Relaxed surfaces of Cs4AlIn3Si2P8 (P222)

Miller indices refer to the conventional cell with roughly a = 6.1 Å, b = 11.1 Å, c = 14.8 Å. A slab's termination, or an adsorbate's site, needn't be the most stable one. Unless it was free, the lattice is the bulk crystal's, which may come from another functional.

A (123) slab (8 Al, 32 Cs, 24 In, 64 P and 16 Si atoms), relaxed in r2SCAN+rVV10 with the first 68 atoms held:
144
Lattice="16.4623 0 0 -3.0139 19.2388 0 0 0 27.9584" pbc="T T F"
Si 9.738 7.448 11.613
Si 8.231 17.067 11.613
Al 5.847 7.291 11.801
In 4.437 16.843 11.883
P 13.952 5.254 12.094
P 8.258 14.843 12.072
P 12.458 14.781 12.145
P 9.685 5.237 12.235
Cs 11.542 2.078 12.299
P 3.866 8.672 12.297
Cs 10.017 11.616 12.29
Cs 5.955 11.661 12.319
P 2.262 18.335 12.305
Cs 7.415 2.085 12.373
P 7.849 8.524 12.356
Cs 13.942 11.496 12.434
P -0.479 14.552 12.42
P 6.465 18.275 12.376
Cs 15.431 1.9 12.512
Cs 3.096 1.974 12.506
P 1.041 4.9 12.521
P 5.308 5.035 12.478
P 11.627 8.375 12.534
Cs 1.542 11.533 12.473
P 3.722 14.492 12.494
P -0.852 8.345 12.691
P -2.262 17.98 12.732
P 9.997 18.039 12.661
In 3.085 6.345 12.94
In 1.548 15.986 12.914
Si -0.734 6.138 13.189
Si -2.241 15.757 13.189
In 11.908 5.931 13.438
In 10.432 15.529 13.464
In 7.543 14.672 14.495
Al 9.147 4.984 14.577
Si 5.255 4.828 14.765
Si 3.748 14.447 14.765
Al 1.364 4.671 14.953
In -0.046 14.222 15.035
P 9.469 2.634 15.246
P 3.775 12.223 15.225
P 7.975 12.161 15.297
P 5.202 2.617 15.387
P -0.617 6.052 15.45
Cs 5.534 8.996 15.442
P 3.366 5.903 15.508
Cs 1.472 9.041 15.471
P -2.22 15.715 15.458
P 1.983 15.655 15.528
Cs -0.082 18.704 15.525
Cs 4.045 18.696 15.451
P 0.825 2.415 15.63
Cs 9.459 8.876 15.587
Cs 13.522 8.913 15.626
P -0.761 11.872 15.647
P 11.501 11.932 15.573
P 13.021 2.28 15.673
P 7.144 5.755 15.687
Cs 7.934 18.519 15.665
Cs 12.061 18.593 15.658
P 11.127 5.725 15.844
P 5.514 15.418 15.813
P 9.717 15.36 15.885
In 15.065 3.724 16.092
In 13.527 13.365 16.067
Si 11.245 3.518 16.341
Si 9.738 13.137 16.341
In 3.289 0.56 8.424
Al 1.679 10.004 8.726
In 11.989 0.345 8.91
Si 15.738 0.414 8.9
P 14.074 1.721 8.85
Si 14.108 9.899 8.947
P 12.823 17.47 8.908
P 9.922 1.689 9.006
P 1.975 7.712 8.983
Al 10.387 9.895 9.007
P 12.389 11.146 8.958
P 8.543 11.223 8.98
Cs 10.384 14.309 9.037
P 0.542 17.325 8.997
Cs -0.433 4.689 9.067
Cs 11.84 4.707 9.103
P 14.145 7.72 9.14
Cs 6.199 14.103 9.084
Cs -2.005 14.262 9.087
Cs 7.706 4.567 9.182
P 9.81 7.624 9.345
P -0.415 10.938 9.302
P 4.078 17.117 9.299
P 8.279 17.171 9.341
Cs 3.577 4.508 9.393
P 5.553 7.483 9.402
P 3.623 10.913 9.381
Cs 2.053 14.126 9.354
P 5.358 1.339 9.46
P 1.136 1.45 9.459
In 7.582 9.02 9.714
In 6.071 18.662 9.676
Si 3.789 8.746 10.021
Si 2.347 18.372 10.015
In -0.065 8.324 10.323
In -1.46 18.044 10.342
In 12.021 17.285 11.355
Al 13.602 7.574 11.49
In 7.437 3.326 16.569
In 5.955 12.914 16.606
In 2.98 12.14 17.62
Al 4.646 2.442 17.699
Si 0.73 2.221 17.912
Si -0.835 11.817 17.936
Al 13.334 2.023 18.129
In 11.893 11.54 18.272
P 4.996 0.013 18.351
P 0.769 0.018 18.505
P 3.392 9.495 18.507
P -0.826 9.608 18.487
P 15.34 3.319 18.644
P 11.35 3.408 18.61
Cs 0.93 6.341 18.598
P 9.685 13.025 18.612
Cs -0.544 16.061 18.562
Cs 4.98 6.214 18.706
P 13.898 13.071 18.652
P 2.665 3.247 18.779
Cs 13.327 6.47 18.827
Cs 3.493 15.879 18.847
Cs 11.83 16.068 18.843
P 9.774 19.075 18.816
Cs 9.124 6.24 18.939
P 11.056 9.264 18.914
Cs 7.686 15.971 18.91
Si 6.852 0.976 19.022
P 6.609 3.14 19.012
In 8.987 10.606 19.012
P 0.97 12.862 18.957
In 10.655 1.005 19.077
P 6.913 9.22 19.098
Si 5.254 10.532 19.057
P 5.159 12.716 19.052
P 5.51 18.921 19.171
In 2.843 0.836 19.494
In 1.238 10.386 19.532

A (001) slab (2 Al, 8 Cs, 6 In, 16 P and 4 Si atoms), relaxed in r2SCAN+rVV10 with the first 12 atoms held:
36
Lattice="6.0744 0 0 0 11.1091 0 0 0 31.2286" pbc="T T F"
P 1.722 1.36 13.184
P 4.353 9.749 13.184
P 4.951 4.151 13.261
P 1.123 6.958 13.261
Cs 4.689 1.394 15.52
Cs 1.385 9.715 15.52
Cs 1.696 4.14 15.573
Cs 4.379 6.969 15.573
P 1.857 1.322 17.862
P 4.896 4.226 17.862
P 1.178 6.883 17.862
P 4.217 9.787 17.862
Cs 1.301 1.286 8.628
Cs 1.909 6.845 8.583
P 1.085 4.122 10.499
P 4.955 6.964 10.49
P 4.35 1.344 10.564
P 1.75 9.703 10.589
In 3.048 3.223 11.837
Al 6.052 2.441 11.906
Si 6.065 5.554 11.875
In 3.068 7.888 11.934
Al 6.068 8.672 11.857
Si 3.043 11.1 11.878
In 3.009 3.257 19.228
In 0.029 8.817 19.225
Si 3.032 0.003 19.283
In 0.011 2.285 19.326
Si 0.005 5.558 19.281
In 3.025 7.844 19.33
P 4.176 1.361 20.695
P 1.185 4.244 20.704
P 4.937 6.917 20.692
P 1.853 9.8 20.707
Cs 4.212 4.21 22.62
Cs 4.9 9.762 22.621

A (110) slab (4 Al, 16 Cs, 12 In, 32 P and 8 Si atoms), relaxed in r2SCAN+rVV10:
72
Lattice="12.6614 0 0 0 14.7953 0 0 0 26.043" pbc="T T F"
Cs 8.127 3.545 8.219
Cs 1.77 11.119 8.164
P 1.647 6.415 8.311
P 1.288 1.101 8.426
P 7.984 8.474 8.356
P 7.944 13.678 8.534
In 12.043 7.059 8.913
In 5.725 7.761 8.901
In 5.708 14.483 9.002
Al 12.054 0.259 9.289
Cs 3.73 3.689 9.291
Cs 10.109 11.104 9.509
P 10.129 5.868 10.009
P 3.813 8.936 10.021
P 10.163 1.393 10.055
P 3.735 13.362 10.061
Si 8.366 7.297 10.22
Si 2.043 7.513 10.221
Si 1.962 14.787 10.231
Si 8.335 0.044 10.416
P 6.548 5.936 10.635
P 0.21 8.843 10.683
P 0.191 13.391 10.779
P 6.464 1.357 10.86
Cs 0.05 3.696 10.963
Cs 6.387 11.149 11.008
Al 4.677 0.039 11.812
P 2.653 1.403 11.884
P 2.554 6.063 11.924
In 4.871 7.362 11.932
In 11.179 7.398 11.955
P 8.863 8.707 11.959
In 11.141 14.777 12.081
P 8.848 13.523 12.236
Cs 8.749 3.682 12.584
Cs 2.424 11.053 12.574
Cs 4.917 3.682 13.459
Cs 11.242 11.053 13.469
P 4.818 13.523 13.807
In 2.524 14.777 13.962
P 11.112 6.063 14.119
In 2.487 7.398 14.088
In 8.795 7.362 14.111
P 4.803 8.707 14.084
Al 8.989 0.039 14.231
P 11.013 1.403 14.159
Cs 7.279 11.149 15.035
Cs 0.955 3.696 15.08
P 7.202 1.357 15.183
P 0.813 13.391 15.264
P 7.118 5.936 15.408
P 0.794 8.843 15.36
Si 5.331 0.044 15.627
Si 5.3 7.297 15.823
Si 11.623 7.513 15.822
Si 11.703 14.787 15.812
P 3.503 1.393 15.988
P 3.537 5.868 16.034
P 9.852 8.936 16.022
P 9.931 13.362 15.982
Cs 3.557 11.104 16.534
Al 1.612 0.259 16.754
Cs 9.935 3.689 16.752
In 7.958 14.483 17.041
In 1.623 7.059 17.13
In 7.941 7.761 17.142
P 5.722 13.678 17.509
P 12.378 1.101 17.617
P 12.018 6.415 17.732
P 5.682 8.474 17.687
Cs 5.538 3.545 17.824
Cs 11.895 11.119 17.879

A (010) slab (2 Al, 8 Cs, 6 In, 16 P and 4 Si atoms), relaxed in r2SCAN+rVV10 with the first 16 atoms held:
36
Lattice="6.0744 0 0 0 14.7953 0 0 0 26.7186" pbc="T T F"
P 4.353 1.302 11.996
Cs 1.385 3.638 12.029
P 4.217 5.98 11.957
P 1.857 8.815 11.957
Cs 4.689 11.157 12.029
P 1.722 13.493 11.996
In 0 7.398 12.929
Al 0 0 13.081
In 3.037 0 13.851
In 3.037 7.398 13.889
P 1.123 1.379 14.787
Cs 4.379 3.692 14.775
Cs 1.696 11.104 14.775
P 4.951 13.416 14.787
P 1.178 5.981 14.862
P 4.896 8.815 14.862
Cs 4.556 3.358 8.842
Cs 1.518 11.437 8.842
P 1.866 5.943 9.337
P 4.208 8.853 9.337
P 1.641 1.227 9.36
P 4.433 13.568 9.36
In 0 7.398 9.469
Al 0 0 10.326
Si 3.037 0 10.552
Si 3.037 7.398 10.591
Si 0 0 16.211
Si 0 7.398 16.227
In 3.037 7.398 17.207
In 3.037 0 17.347
P 4.902 1.431 17.496
P 4.897 5.963 17.505
P 1.177 8.832 17.505
P 1.172 13.364 17.496
Cs 1.613 3.757 17.893
Cs 4.461 11.038 17.893

A (123) slab (8 Al, 32 Cs, 24 In, 64 P and 16 Si atoms), relaxed in r2SCAN+rVV10 with the first 55 atoms held:
144
Lattice="16.4623 0 0 -3.0139 19.2388 0 0 0 29.98" pbc="T T F"
In 3.06 0.673 13.364
Al 1.65 10.225 13.446
Si 15.728 0.449 13.634
Si 14.221 10.068 13.634
Al 10.329 9.911 13.823
In 11.934 0.224 13.904
P 1.972 7.875 14.115
P 12.741 17.463 14.094
P 0.479 17.402 14.167
P 9.759 1.716 14.327
Cs -0.438 4.698 14.32
P 14.168 7.857 14.257
P 8.349 11.292 14.319
Cs -1.963 14.236 14.312
Cs 10.437 14.281 14.341
P 13.962 1.657 14.398
Cs 11.898 4.705 14.395
P 12.332 11.144 14.378
P 4.004 17.173 14.442
Cs 3.452 4.52 14.534
Cs 7.578 4.595 14.528
P 5.524 7.52 14.542
P 9.791 7.655 14.499
Cs 1.963 14.116 14.456
Cs 6.025 14.153 14.495
P 8.204 17.112 14.516
P -0.352 10.996 14.556
P 1.031 1.42 14.682
P 3.63 10.965 14.713
P 5.234 1.361 14.754
In 6.03 18.606 14.936
In 7.568 8.965 14.962
Si 3.748 8.758 15.21
Si 2.241 18.377 15.21
In -0.071 8.551 15.459
In -1.548 18.149 15.485
In 12.025 17.292 16.516
Al 13.63 7.604 16.598
Si 9.738 7.448 16.787
Si 8.231 17.067 16.787
Al 5.847 7.291 16.975
In 4.437 16.843 17.057
P 8.258 14.843 17.246
P 13.952 5.254 17.268
P 12.458 14.781 17.319
P 9.685 5.237 17.409
Cs 7.415 2.085 17.547
Cs 11.542 2.078 17.473
P 7.849 8.524 17.53
P 3.866 8.672 17.471
Cs 10.017 11.616 17.464
Cs 5.955 11.661 17.493
P 2.262 18.335 17.479
Cs 13.942 11.496 17.608
P 6.465 18.275 17.55
Cs 1.469 1.098 8.362
P 2.105 4.252 10.337
In 7.764 3.185 10.44
Al 6.171 12.643 10.74
Si 3.774 3.01 10.818
P 3.88 0.824 10.895
Si 2.151 12.534 10.939
P 0.418 13.767 10.931
P 8.04 0.712 10.997
In -0.026 3.079 10.992
P 14.358 4.351 11.034
P 6.466 10.354 10.99
Al -1.591 12.521 11.012
P 13.022 13.849 10.971
P 2.205 10.356 11.108
Cs 4.023 7.302 11.165
Cs -0.146 7.403 11.206
Cs 10.632 16.669 11.195
Cs 2.481 16.844 11.18
P 11.583 0.513 11.305
P 15.822 0.608 11.334
Cs 12.16 7.278 11.3
P 4.079 13.582 11.307
Cs -1.608 16.8 11.292
P 10.035 10.124 11.413
P 14.285 10.26 11.356
P 8.113 13.552 11.397
Cs 6.512 16.737 11.419
P 5.583 4.045 11.489
P 9.837 3.968 11.455
Cs 8.043 7.165 11.458
In 13.562 2.057 11.724
In 12.065 11.652 11.752
Si 9.847 1.764 12.035
Si 8.278 11.381 12.046
In 6.067 1.418 12.389
In 4.443 10.955 12.356
P 1.053 4.944 17.547
P -0.479 14.587 17.517
Cs 15.484 1.899 17.581
P 5.299 5.041 17.565
P 11.618 8.389 17.687
P 3.704 14.498 17.676
Cs 3.05 2.007 17.813
P 9.995 18.045 17.836
P -0.853 8.341 17.856
Cs 1.455 11.497 17.875
P -2.261 17.977 17.898
In 3.046 6.366 18.099
In 1.503 15.985 18.104
Si -0.707 6.124 18.333
Si -2.211 15.738 18.363
In 11.942 5.992 18.627
In 10.444 15.538 18.636
In 7.468 14.776 19.646
Al 9.127 5.051 19.71
Si 5.202 4.827 19.858
Si 3.658 14.47 19.97
Al 1.329 4.605 20.059
P 9.439 2.591 20.37
In -0.068 14.24 20.351
P 5.25 2.63 20.479
P 7.896 12.156 20.538
P 3.334 5.888 20.612
P -0.633 5.954 20.576
P 3.655 12.274 20.554
P -2.288 15.703 20.619
Cs 3.948 18.721 20.594
P 0.795 2.404 20.714
P 7.123 5.872 20.736
Cs 5.34 8.965 20.671
P 1.938 15.759 20.671
Cs 9.716 8.863 20.797
P -0.895 11.977 20.898
Cs 7.947 18.505 20.904
Cs 12.147 18.609 20.917
Cs -0.157 18.695 20.924
Si 11.309 3.552 21.005
In 15.113 3.567 20.989
P 11.072 5.706 21.035
In 13.488 13.27 21.022
P 5.462 15.522 20.97
P 12.983 2.25 21.108
P 11.414 11.91 21.086
Si 9.759 13.211 21.076
P 9.634 15.398 21.068
Cs 0.882 9.005 21.189
In 7.302 3.478 21.492
In 5.741 13.04 21.561

A (101) slab (4 Al, 16 Cs, 12 In, 32 P and 8 Si atoms), relaxed in r2SCAN+rVV10 with the first 30 atoms held:
72
Lattice="11.1091 0 0 0 15.9938 0 0 0 27.5515" pbc="T T F"
Cs 6.969 15.439 12.012
Cs 1.394 7.488 12.079
Si 0 3.383 12.179
In 3.253 3.383 12.179
In 7.856 3.383 12.179
Al 2.445 11.38 12.179
Si 5.555 11.38 12.179
Al 8.664 11.38 12.179
Cs 6.969 7.321 12.346
Cs 1.394 15.271 12.28
P 9.787 1.623 12.732
P 4.151 9.677 12.694
P 9.749 9.521 13.277
P 4.226 1.366 13.361
P 6.958 12.229 13.742
P 1.322 4.246 13.809
P 1.36 11.931 14.266
P 6.883 3.987 14.437
Cs 4.14 6.302 14.828
Cs 9.715 14.219 14.842
In 2.293 2.229 14.989
Si 5.555 2.229 14.989
In 8.816 2.229 14.989
Si 0 10.226 14.989
In 3.216 10.226 14.989
In 7.893 10.226 14.989
Cs 9.715 6.233 15.135
Cs 4.14 14.15 15.15
P 6.883 0.471 15.541
P 1.36 8.522 15.711
P 0.107 5.707 7.893
P 7.071 6.376 8.771
P 1.34 14.081 8.787
Cs 9.61 8.939 8.865
Cs 9.807 0.436 9.1
Cs 4.273 8.566 9.059
In 3.205 12.345 9.142
In 9.174 4.933 9.211
Cs 4.046 0.469 9.337
In 1.696 4.602 9.322
In 6.172 12.765 9.295
Si 6.001 4.761 9.631
P 7.088 2.863 9.782
Si 0.287 12.651 10.003
P 1.331 10.698 10.206
P 1.346 2.462 10.598
P 4.038 5.251 10.584
P 6.96 10.599 10.606
P 9.719 13.25 11.185
P 4.134 13.067 11.623
P 9.75 5.126 11.716
P 6.901 8.144 16.069
P 4.201 3.187 16.542
P 1.565 0.379 16.643
P 9.736 10.867 16.738
P 4.269 10.751 17.291
P 9.597 2.743 17.384
Al 2.8 8.928 17.524
Si 10.698 0.85 17.558
Al 8.523 9.009 17.612
Si 5.561 8.89 17.715
In 3.923 1.089 17.891
In 7.54 0.759 18.009
Cs 1.461 4.926 17.958
Cs 1.261 12.968 18.108
Cs 6.817 4.983 18.342
P 4.104 7.312 18.386
P 9.618 15.246 18.429
Cs 7.027 12.85 18.666
P 5.515 0.146 19.434
P 6.934 9.362 19.56
P 8.626 8.058 19.684

A (112) slab (6 Al, 24 Cs, 18 In, 48 P and 12 Si atoms), relaxed in r2SCAN+rVV10 with the first 40 atoms held:
108
Lattice="12.6614 0 0 5.8285 18.2353 0 0 0 29.4394" pbc="T T F"
P 4.813 4.215 12.514
P 2.651 7.481 12.57
P 14.021 13.16 12.558
P 11.798 16.623 12.601
Cs 3.36 0.807 13.249
Cs 12.566 9.853 13.232
In 2.554 5.117 13.49
Al 8.978 5.088 13.531
In 5.435 14.246 13.475
In 11.759 14.248 13.472
P 10.016 12.418 13.587
P 13.477 3.279 13.682
P 9.936 2.914 14.189
P 11.014 6.304 14.202
P 6.564 11.948 14.239
P 7.696 15.459 14.216
Cs 8.72 9.045 14.263
Cs 17.963 18.189 14.342
Si 5.376 4.216 14.742
Si 11.706 4.216 14.742
Si 8.29 13.333 14.742
Si 14.621 13.333 14.742
P 7.201 5.566 15.096
Cs 4.946 8.406 15.15
P 16.351 14.715 15.248
Cs 14.193 17.607 15.15
P 15.221 11.207 15.269
P 5.938 2.103 15.447
P 3.551 4.979 15.91
P 12.89 14.251 15.892
Al 1.773 3.344 15.952
In 8.197 3.314 15.994
In 4.821 12.419 16.011
In 11.145 12.421 16.008
Cs 13.761 7.684 16.243
Cs 10.305 16.84 16.306
P 1.899 1.1 16.839
P 12.399 4.365 16.894
P 11.106 10.045 16.882
P 8.884 13.508 16.925
P 17.138 16.648 8.15
P 7.856 7.28 8.22
Cs 15.773 13.292 8.461
Cs 6.448 3.956 8.698
In 5.671 7.814 9.123
In 14.93 17.086 9.073
P 12.982 15.514 9.239
In 8.627 17.416 9.341
P 3.709 6.288 9.385
Al 12.07 8.128 9.65
P 4.928 0.381 9.7
P 13.959 9.383 9.699
P 12.871 5.937 9.907
P 9.545 15.077 9.9
Cs 2.442 3.054 10.038
Cs 11.722 12.167 9.96
Si 17.592 16.546 10.337
Si 8.298 7.278 10.412
Si 14.627 7.349 10.399
Si 11.277 16.52 10.374
Cs 11.23 2.463 10.716
P 10.119 8.654 10.84
Cs 7.799 11.519 10.771
P 5.488 14.388 10.927
P 6.695 17.879 10.91
P 8.828 5.161 11.155
Al 4.67 6.454 11.648
P 6.466 8.086 11.605
P 15.819 17.403 11.553
In 11.11 6.3 11.694
In 7.772 15.518 11.677
In 14.074 15.546 11.686
Cs 3.897 10.771 11.931
Cs 7.295 1.699 12.09
Cs 9.745 6.743 17.514
Cs 6.362 15.936 17.508
In 12.305 2.016 17.742
In 8.83 11.116 17.796
In 15.148 11.142 17.811
P 10.56 0.176 17.915
Al 6.084 1.996 17.851
P 7.08 9.266 17.946
P 8.117 3.165 18.543
P 12.845 18.022 18.507
Cs 5.827 5.898 18.608
P 3.567 8.786 18.595
P 4.761 12.287 18.557
Cs 15.084 15.077 18.757
Si 2.438 1.103 19.056
Si 8.802 1.059 19.14
Si 11.634 10.142 19.111
Si 5.318 10.135 19.163
P 4.259 2.513 19.371
Cs 1.944 5.279 19.522
Cs 11.158 14.472 19.499
P 13.366 11.585 19.58
P 12.158 8.046 19.793
P 8.795 17.249 19.761
In 5.089 0.22 20.087
Al 11.355 0.651 20.113
In 14.287 9.244 20.147
P 0.631 1.958 20.214
P 9.928 11.152 20.241
In 7.969 9.597 20.428
Cs 10.56 4.347 20.982
Cs 7.147 13.432 20.993
P 9.448 0.936 21.261
P 5.773 10.08 21.351

A (011) slab (4 Al, 16 Cs, 12 In, 32 P and 8 Si atoms), relaxed in r2SCAN+rVV10 with the first 36 atoms held:
72
Lattice="6.0744 0 0 0 18.5018 0 0 0 33.6112" pbc="T T F"
P 1.123 10.266 12.637
P 4.217 1.095 12.679
In 3.037 8.601 12.717
In 0 17.879 12.753
Cs 4.689 4.598 13.444
Cs 1.696 13.807 13.502
P 4.951 8.06 14.293
P 1.857 17.329 14.382
Si 3.037 0.755 14.587
Si 0 10.006 14.587
P 1.857 2.682 14.793
P 4.951 11.951 14.881
Cs 1.696 6.204 15.672
Cs 4.689 15.413 15.73
In 0 2.132 16.421
P 4.217 0.415 16.495
P 1.123 9.745 16.538
In 3.037 11.41 16.458
P 4.896 4.425 17.116
Al 0 11.872 17.074
In 3.037 2.708 17.189
P 1.722 13.565 17.159
Cs 4.379 7.903 17.935
Cs 1.385 17.087 17.959
P 4.353 11.482 18.723
P 1.178 2.159 18.818
Si 0 4.09 19.029
Si 3.037 13.341 19.029
P 1.178 6.02 19.24
P 4.353 15.199 19.335
Cs 4.379 0.277 20.123
Cs 1.385 9.594 20.099
P 4.896 3.754 20.942
In 3.037 5.471 20.869
P 1.722 13.116 20.899
Al 0 14.809 20.985
P 4.944 16.164 8.202
P 1.631 6.668 8.418
Cs 4.299 1.064 8.846
Cs 1.393 10.103 8.787
In 2.911 15.403 9.152
Al 6.009 6.443 9.914
P 4.41 4.811 10.014
P 1.216 13.926 9.977
Si 2.991 6.514 10.118
Si 6.029 15.805 10.118
P 1.206 17.75 10.288
P 4.437 8.439 10.404
Cs 1.405 2.988 11.061
Cs 4.41 12.159 11.152
P 1.62 6.439 12.045
In 3.029 17.324 12.017
P 4.874 15.579 12.085
Al 6.065 8.21 12.187
P 1.135 16.937 21.509
In 0.013 6.034 21.605
P 4.238 7.767 21.558
In 3.046 15.259 21.591
Cs 4.689 11.261 22.298
Cs 1.678 1.961 22.385
P 4.957 14.735 23.202
P 1.839 5.572 23.325
Si 3.063 7.525 23.511
Si 0.021 16.709 23.489
P 4.854 0.103 23.637
P 1.816 9.409 23.611
In 0.07 8.024 24.463
In 3.091 17.298 24.539
Cs 1.853 13.006 24.731
Cs 4.857 3.847 24.752
P 4.151 7.207 25.437
P 1.114 16.377 25.419

A (101) slab (4 Al, 16 Cs, 12 In, 32 P and 8 Si atoms), relaxed in r2SCAN+rVV10 with the first 31 atoms held:
72
Lattice="11.1091 0 0 0 15.9938 0 0 0 27.1615" pbc="T T F"
Cs 6.969 1.752 11.555
Cs 1.394 9.795 11.622
Si 0 5.69 11.722
In 3.253 5.69 11.722
In 7.856 5.69 11.722
Al 2.445 13.687 11.722
Si 5.555 13.687 11.722
Al 8.664 13.687 11.722
Cs 1.394 1.585 11.823
Cs 6.969 9.628 11.889
P 4.151 11.984 12.237
P 9.787 3.93 12.275
P 9.749 11.828 12.82
P 4.226 3.673 12.904
P 6.958 14.536 13.285
P 1.322 6.553 13.352
P 1.36 14.238 13.809
P 6.883 6.294 13.98
Cs 9.715 0.532 14.385
Cs 4.14 8.609 14.371
In 2.293 4.536 14.532
Si 5.555 4.536 14.532
In 8.816 4.536 14.532
Si 0 12.533 14.532
In 3.216 12.533 14.532
In 7.893 12.533 14.532
Cs 4.14 0.464 14.693
Cs 9.715 8.54 14.678
P 6.883 2.778 15.083
P 1.36 10.829 15.254
P 1.322 2.52 15.711
P 6.957 8.499 8.207
P 1.326 0.322 8.309
In 8.743 6.742 8.642
In 3.21 14.569 8.639
Cs 9.779 2.624 8.707
Cs 4.328 10.837 8.672
In 0.583 6.989 8.765
In 6.167 15.089 8.839
Cs 3.948 2.691 8.926
Cs 9.566 10.886 8.875
Si 5.844 7.063 9.365
P 6.803 5.052 9.468
Si 0.281 14.916 9.554
P 1.31 12.958 9.772
P 1.312 4.863 10.087
P 6.969 12.896 10.156
P 4.224 7.734 10.589
P 9.742 15.547 10.764
P 9.789 7.425 11.061
P 4.131 15.36 11.148
P 6.964 10.49 15.773
P 4.237 5.488 16.072
P 9.784 13.218 16.287
P 4.242 13.112 16.824
P 9.836 5.044 16.891
P 6.017 2.243 17.085
Al 2.774 11.271 17.076
Al 8.608 11.407 17.199
In 3.5 3.374 17.33
Si 5.497 11.277 17.283
Si 0.216 3.275 17.524
Cs 6.847 7.223 17.75
In 8.216 3.245 17.805
Cs 1.485 15.517 17.755
Cs 1.627 7.003 17.951
P 4.106 9.683 18.007
P 9.983 1.622 18.27
Cs 7.457 15.197 18.322
P 1.753 3.698 19.107
P 6.477 11.662 19.317
P 8.448 11.021 19.464

A (101) slab (4 Al, 16 Cs, 12 In, 32 P and 8 Si atoms), relaxed in r2SCAN+rVV10 with the first 31 atoms held:
72
Lattice="11.1091 0 0 0 15.9938 0 0 0 27.1615" pbc="T T F"
Cs 6.969 1.752 11.555
Cs 1.394 9.795 11.622
Si 0 5.69 11.722
In 3.253 5.69 11.722
In 7.856 5.69 11.722
Al 2.445 13.687 11.722
Si 5.555 13.687 11.722
Al 8.664 13.687 11.722
Cs 1.394 1.585 11.823
Cs 6.969 9.628 11.889
P 4.151 11.984 12.237
P 9.787 3.93 12.275
P 9.749 11.828 12.82
P 4.226 3.673 12.904
P 6.958 14.536 13.285
P 1.322 6.553 13.352
P 1.36 14.238 13.809
P 6.883 6.294 13.98
Cs 9.715 0.532 14.385
Cs 4.14 8.609 14.371
In 2.293 4.536 14.532
Si 5.555 4.536 14.532
In 8.816 4.536 14.532
Si 0 12.533 14.532
In 3.216 12.533 14.532
In 7.893 12.533 14.532
Cs 4.14 0.464 14.693
Cs 9.715 8.54 14.678
P 6.883 2.778 15.083
P 1.36 10.829 15.254
P 1.322 2.52 15.711
P 6.958 8.492 8.208
P 1.318 0.333 8.301
In 8.754 6.73 8.631
Cs 9.784 2.665 8.711
Cs 4.316 10.815 8.669
In 3.195 14.595 8.66
In 0.602 7.03 8.776
In 6.163 15.065 8.826
Cs 3.942 2.723 8.922
Cs 9.574 10.85 8.894
Si 5.85 7.058 9.371
P 6.804 5.045 9.471
Si 0.274 14.919 9.545
P 1.314 12.966 9.763
P 1.314 4.876 10.083
P 6.968 12.899 10.152
P 4.238 7.733 10.603
P 9.735 15.549 10.754
P 9.783 7.422 11.064
P 4.132 15.362 11.143
P 6.946 10.471 15.71
P 4.239 5.485 16.078
P 9.765 13.2 16.286
P 4.265 13.101 16.818
P 9.832 5.045 16.888
P 6.031 2.24 17.086
Al 2.793 11.263 17.07
Al 8.581 11.36 17.177
In 3.501 3.373 17.332
Si 5.529 11.26 17.262
Si 0.211 3.288 17.513
Cs 1.457 15.462 17.699
In 8.223 3.248 17.822
Cs 6.866 7.258 17.759
Cs 1.618 7.048 17.916
P 4.125 9.678 17.99
P 10.002 1.632 18.289
Cs 7.461 15.183 18.324
P 1.743 3.733 19.098
P 6.637 11.659 19.254
P 8.544 10.811 19.397
